Relaxed structures: Fm-3m NaCl(100) on P-43m Cu3TaSe4(110)

6 cells of NaCl(100) on 2 of Cu3TaSe4(110), with [011] along [1-10]; the film is strained by +1.2% and −4.6% in the plane and +0.8% along its normal. The learned potential PET-MAD placed the film on the substrate, for up to three pairs of terminations. DFT then relaxed up to 6 Å on each side of the interface, with the rest of the substrate held and the rest of the film rigid, and the same atoms of each slab alone.

The interface (42 Cl, 30 Cu, 42 Na, 40 Se and 10 Ta atoms), relaxed in r2SCAN+rVV10:
164
Lattice="0 7.947 0 -11.2388 0 0 0 0 53.76" pbc="T T F"
Se -6.952 4.203 7.189
Se -1.333 4.203 7.189
Cu -8.183 6.09 7.685
Cu -2.563 6.09 7.685
Se -9.832 2.013 9.138
Se -4.212 2.013 9.138
Cu -11.23 3.996 9.206
Ta -8.425 3.965 9.154
Cu -5.61 3.996 9.206
Ta -2.805 3.965 9.154
Se -9.85 6.023 9.301
Se -4.231 6.023 9.301
Se -7.018 0.001 11.178
Se -1.399 0.001 11.178
Cu -8.491 1.962 11.158
Cu -2.872 1.962 11.158
Se -7.035 3.929 11.17
Se -1.415 3.929 11.17
Cu -8.383 5.931 11.227
Cu -2.764 5.931 11.227
Ta -8.429 0 13.174
Cu -5.619 0 13.174
Ta -2.81 0 13.174
Cu 0 0 13.174
Se -9.842 1.998 13.174
Se -4.222 1.998 13.174
Se -9.842 5.949 13.174
Se -4.222 5.949 13.174
Se -7.017 3.973 15.149
Se -1.397 3.973 15.149
Se -7.017 0 15.171
Se -1.397 0 15.171
Cu -8.429 1.987 15.16
Cu -2.81 1.987 15.16
Cu -8.429 5.96 15.16
Cu -2.81 5.96 15.16
Se -9.842 1.976 17.147
Se -4.222 1.976 17.147
Ta -8.429 3.973 17.147
Cu -5.619 3.973 17.147
Ta -2.81 3.973 17.147
Cu 0 3.973 17.147
Se -9.842 5.971 17.147
Se -4.222 5.971 17.147
Se -7.017 0 19.123
Se -1.397 0 19.123
Cu -8.429 1.987 19.134
Cu -2.81 1.987 19.134
Se -7.017 3.973 19.145
Se -1.397 3.973 19.145
Cu -8.429 5.96 19.134
Cu -2.81 5.96 19.134
Ta -8.429 0 21.121
Cu -5.619 0 21.121
Ta -2.81 0 21.121
Cu 0 0 21.121
Se -9.842 1.998 21.121
Se -4.222 1.998 21.121
Se -9.842 5.949 21.121
Se -4.222 5.949 21.121
Se -1.452 3.945 23.016
Se -7.002 0.013 23.11
Se -1.404 0.011 23.121
Cu -8.373 2.025 23.07
Cu -2.877 1.968 23.119
Se -6.957 4.029 23.09
Cu -8.405 5.972 23.094
Cu -2.797 5.965 23.143
Cu -11.183 3.891 24.886
Se -9.91 5.966 25.02
Se -9.732 1.977 25.056
Se -4.26 2.027 25.111
Ta -2.754 3.907 25.097
Ta -8.409 3.996 25.062
Cu -5.559 4.092 25.099
Se -4.033 6.02 25.288
Se -1.206 3.718 26.943
Se -7.04 4.131 27.05
Cu -8.836 5.696 27.112
Cu -2.527 5.676 27.103
Cl -9.613 6.455 29.11
Cl -2.215 6.52 29.193
Na -0.307 0.613 29.434
Na -7.751 0.521 29.646
Na -4.122 4.383 29.647
Na -0.312 4.393 29.63
Na -4.092 0.506 29.699
Cl -9.65 2.47 29.727
Na -7.733 4.399 29.829
Cl -5.905 6.453 29.793
Cl -5.902 2.41 29.9
Cl -2.232 2.431 29.916
Cl -0.295 0.407 32.41
Cl -0.292 4.494 32.444
Cl -7.82 0.449 32.518
Na -9.685 2.438 32.478
Cl -4.03 4.464 32.528
Na -5.916 6.435 32.528
Cl -4.026 0.437 32.564
Na -5.905 2.439 32.572
Na -2.17 2.444 32.567
Cl -7.818 4.453 32.557
Na -9.654 6.436 32.577
Na -2.188 6.429 32.554
Na -7.796 0.463 35.332
Na -4.05 0.463 35.332
Na -0.303 0.463 35.332
Cl -9.669 2.449 35.332
Cl -5.923 2.449 35.332
Cl -2.176 2.449 35.332
Na -7.796 4.436 35.332
Na -4.05 4.436 35.332
Na -0.303 4.436 35.332
Cl -9.669 6.423 35.332
Cl -5.923 6.423 35.332
Cl -2.176 6.423 35.332
Cl -7.796 0.463 38.13
Cl -4.05 0.463 38.13
Cl -0.303 0.463 38.13
Na -9.669 2.449 38.13
Na -5.923 2.449 38.13
Na -2.176 2.449 38.13
Cl -7.796 4.436 38.13
Cl -4.05 4.436 38.13
Cl -0.303 4.436 38.13
Na -9.669 6.423 38.13
Na -5.923 6.423 38.13
Na -2.176 6.423 38.13
Na -7.796 0.463 40.928
Na -4.05 0.463 40.928
Na -0.303 0.463 40.928
Cl -9.669 2.449 40.928
Cl -5.923 2.449 40.928
Cl -2.176 2.449 40.928
Na -7.796 4.436 40.928
Na -4.05 4.436 40.928
Na -0.303 4.436 40.928
Cl -9.669 6.423 40.928
Cl -5.923 6.423 40.928
Cl -2.176 6.423 40.928
Cl -7.791 0.462 43.713
Cl -4.045 0.462 43.713
Cl -0.299 0.462 43.713
Na -9.658 2.453 43.743
Na -5.912 2.453 43.743
Na -2.166 2.453 43.743
Cl -7.791 4.436 43.713
Cl -4.045 4.436 43.713
Cl -0.299 4.436 43.713
Na -9.658 6.426 43.743
Na -5.912 6.426 43.743
Na -2.166 6.426 43.743
Na -7.792 0.46 46.466
Na -4.046 0.46 46.466
Na -0.299 0.46 46.466
Na -7.792 4.434 46.466
Na -4.046 4.434 46.466
Na -0.299 4.434 46.466
Cl -9.666 2.446 46.579
Cl -5.919 2.446 46.579
Cl -2.173 2.446 46.579
Cl -9.666 6.419 46.579
Cl -5.919 6.419 46.579
Cl -2.173 6.419 46.579

The strained slab of Fm-3m NaCl(100) alone (42 Cl and 42 Na atoms), relaxed in r2SCAN+rVV10:
84
Lattice="0 7.947 0 -11.2388 0 0 0 0 30.24" pbc="T T F"
Cl -9.673 2.444 6.676
Cl -5.926 2.444 6.678
Cl -2.181 2.444 6.676
Cl -9.672 6.417 6.686
Cl -5.926 6.418 6.675
Cl -2.181 6.418 6.683
Na -7.801 0.458 6.791
Na -4.052 0.458 6.792
Na -0.307 0.454 6.792
Na -7.799 4.43 6.792
Na -4.053 4.431 6.79
Na -0.307 4.432 6.791
Cl -7.801 0.459 9.535
Cl -4.056 0.458 9.535
Cl -0.31 0.459 9.535
Na -9.676 2.445 9.495
Na -5.928 2.446 9.501
Na -2.182 2.445 9.496
Cl -7.802 4.432 9.536
Cl -4.055 4.432 9.535
Cl -0.309 4.431 9.536
Na -9.675 6.419 9.508
Na -5.929 6.418 9.495
Na -2.182 6.418 9.503
Na -7.803 0.461 12.319
Na -4.057 0.461 12.319
Na -0.31 0.461 12.319
Cl -9.676 2.448 12.319
Cl -5.93 2.448 12.319
Cl -2.183 2.448 12.319
Na -7.803 4.435 12.319
Na -4.057 4.435 12.319
Na -0.31 4.435 12.319
Cl -9.676 6.421 12.319
Cl -5.93 6.421 12.319
Cl -2.183 6.421 12.319
Cl -7.803 0.461 15.117
Cl -4.057 0.461 15.117
Cl -0.31 0.461 15.117
Na -9.676 2.448 15.117
Na -5.93 2.448 15.117
Na -2.183 2.448 15.117
Cl -7.803 4.435 15.117
Cl -4.057 4.435 15.117
Cl -0.31 4.435 15.117
Na -9.676 6.421 15.117
Na -5.93 6.421 15.117
Na -2.183 6.421 15.117
Na -7.803 0.461 17.915
Na -4.057 0.461 17.915
Na -0.31 0.461 17.915
Cl -9.676 2.448 17.915
Cl -5.93 2.448 17.915
Cl -2.183 2.448 17.915
Na -7.803 4.435 17.915
Na -4.057 4.435 17.915
Na -0.31 4.435 17.915
Cl -9.676 6.421 17.915
Cl -5.93 6.421 17.915
Cl -2.183 6.421 17.915
Cl -7.798 0.461 20.7
Cl -4.052 0.461 20.7
Cl -0.306 0.461 20.7
Na -9.665 2.451 20.73
Na -5.919 2.451 20.73
Na -2.173 2.451 20.73
Cl -7.798 4.434 20.7
Cl -4.052 4.434 20.7
Cl -0.306 4.434 20.7
Na -9.665 6.425 20.73
Na -5.919 6.425 20.73
Na -2.173 6.425 20.73
Na -7.799 0.459 23.453
Na -4.053 0.459 23.453
Na -0.307 0.459 23.453
Na -7.799 4.433 23.453
Na -4.053 4.433 23.453
Na -0.307 4.433 23.453
Cl -9.673 2.445 23.566
Cl -5.926 2.445 23.566
Cl -2.18 2.445 23.566
Cl -9.673 6.418 23.566
Cl -5.926 6.418 23.566
Cl -2.18 6.418 23.566
